Relaxed surfaces of Zr5Al2C3 (R-3m)

Miller indices refer to the conventional cell with roughly a = 3.3 Å, c = 52.0 Å. A slab's termination, or an adsorbate's site, needn't be the most stable one. Unless it was free, the lattice is the bulk crystal's, which may come from another functional.

A (0001) slab (2 Al, 3 C and 5 Zr atoms), relaxed in r2SCAN with the first 4 atoms held:
10
Lattice="3.3294 0 0 -1.6647 2.8833 0 0 0 29.8826" pbc="T T F"
Al 0 0 12.402
Zr 1.665 0.961 14.793
C 0 1.922 15.977
Zr 0 0 17.392
Zr 0 0 7.517
C 0 1.922 8.753
Zr 1.665 0.961 10.033
C 1.665 0.961 18.791
Zr 0 1.922 19.996
Al 0 0 22.293

A (0001) slab (2 Al, 3 C and 5 Zr atoms), relaxed in r2SCAN with the first 3 atoms held:
10
Lattice="3.3294 0 0 -1.6647 2.8833 0 0 0 29.862" pbc="T T F"
Zr 1.665 0.961 12.698
Al 0 1.922 15.09
Zr 1.665 0.961 17.46
Zr 0 0 7.535
C 1.665 0.961 8.668
Zr 0 1.922 10.111
C 0 0 11.518
C 0 0 18.709
Zr 0 1.922 20.002
Al 1.665 0.961 22.278

A (01-12) slab (8 Al, 12 C and 20 Zr atoms), relaxed in r2SCAN with the first 16 atoms held:
40
Lattice="3.3294 0 0 0 17.3598 0 0 0 28.2229" pbc="T T F"
C 1.665 0.875 11.88
Al 0 11.762 12.126
C 1.665 8.041 12.679
Zr 0 16.721 12.679
Al 0 4.321 13.231
C 1.665 15.208 13.477
Zr 0 9.193 13.774
Zr 1.665 1.838 13.922
Zr 0 13.925 14.301
Zr 1.665 6.57 14.449
C 0 0.556 14.746
Al 1.665 11.442 14.992
C 0 7.722 15.544
Zr 1.665 16.402 15.544
Al 1.665 4.002 16.097
C 0 14.888 16.343
Zr 1.665 2.472 8.364
Al 0 4.813 8.751
Zr 1.665 7.162 8.887
C 0 1.143 8.971
C 0 8.397 9.774
Zr 1.665 17.086 9.916
C 0 15.555 10.604
Al 1.665 4.588 10.848
Zr 1.665 9.492 10.907
Zr 0 2.209 11.072
Zr 1.665 14.281 11.393
Zr 0 6.866 11.589
Zr 1.665 8.898 16.634
Zr 0 1.483 16.83
Zr 1.665 13.554 17.151
Zr 0 6.271 17.316
Al 0 11.175 17.374
C 1.665 0.208 17.619
Zr 0 16.037 18.307
C 1.665 7.366 18.448
Zr 0 8.601 19.336
C 1.665 14.621 19.252
Al 1.665 10.95 19.472
Zr 0 13.292 19.859

A (01-15) slab (8 Al, 12 C and 20 Zr atoms), relaxed in r2SCAN with the first 19 atoms held:
40
Lattice="3.3294 0 0 1.6647 17.9098 0 0 0 27.4257" pbc="T T F"
Zr 1.665 8.756 11.593
Zr 1.665 16.362 11.716
Zr 3.329 6.059 11.839
C 3.329 14.741 12.262
Zr 1.665 13.343 12.871
Al 3.329 3.26 13.055
C 1.665 7.021 13.105
Al 3.329 10.782 13.155
Zr 1.665 0.699 13.34
C 1.665 17.211 13.948
Zr 3.329 7.982 14.371
Zr 3.329 15.589 14.494
Zr 1.665 5.286 14.617
C 1.665 13.967 15.04
Zr 3.329 12.569 15.648
Al 1.665 2.486 15.833
C 3.329 6.247 15.883
Al 1.665 10.008 15.932
Zr 1.665 17.835 16.117
Zr 1.665 2.177 7.942
C 3.329 0.77 8.33
Al 3.329 4.437 8.695
Zr 3.329 17.132 9.037
Zr 1.665 6.752 9.208
C 1.665 15.508 9.485
Zr 3.329 14.141 10.08
C 3.329 7.769 10.295
Zr 3.329 1.494 10.573
Al 1.665 3.9 10.749
Al 1.665 11.549 10.695
C 1.665 0.022 11.158
C 3.329 16.437 16.722
Zr 1.665 7.254 17.104
Zr 1.665 14.832 17.157
Zr 3.329 4.573 17.414
C 3.329 13.242 17.86
Al 3.329 9.41 18.289
Zr 1.665 11.87 18.344
C 1.665 5.524 18.743
Zr 3.329 6.619 19.663

A (10-11) slab (8 Al, 12 C and 20 Zr atoms), relaxed in r2SCAN with the first 18 atoms held:
40
Lattice="3.3294 0 0 -1.6647 17.2798 0 0 0 28.8568" pbc="T T F"
Zr 1.665 10.037 11.892
Al 1.665 5.143 12.165
Zr 1.665 0.16 12.443
Al 0 12.458 12.72
Zr 0 7.563 12.993
Zr 0 2.809 13.258
C 1.665 16.08 13.481
C 1.665 8.88 13.882
C 1.665 1.681 14.283
Zr 0 14.952 14.506
Zr 0 10.198 14.771
Al 0 5.303 15.044
Zr 0 0.321 15.322
Al 1.665 12.618 15.599
Zr 1.665 7.724 15.872
Zr 1.665 2.969 16.137
C 0 16.24 16.36
C 0 9.041 16.761
Zr 0 2.573 7.786
C 1.665 1.376 8.464
Zr 0 0.071 9.662
Al 0 5.036 9.683
Zr 1.665 7.429 10.202
Zr 1.665 2.691 10.435
C 0 15.951 10.577
C 0 8.737 10.955
C 0 1.472 11.423
Zr 1.665 14.823 11.57
C 0 1.772 17.132
Zr 1.665 15.061 17.381
Al 1.665 5.513 17.626
Zr 1.665 10.375 17.649
Al 0 12.75 18.002
Zr 1.665 0.435 18.091
Zr 0 7.893 18.731
C 1.665 16.454 19.269
C 1.665 9.142 19.681
Al 1.665 12.861 20.109
Zr 0 15.256 20.092
Zr 0 10.513 20.356
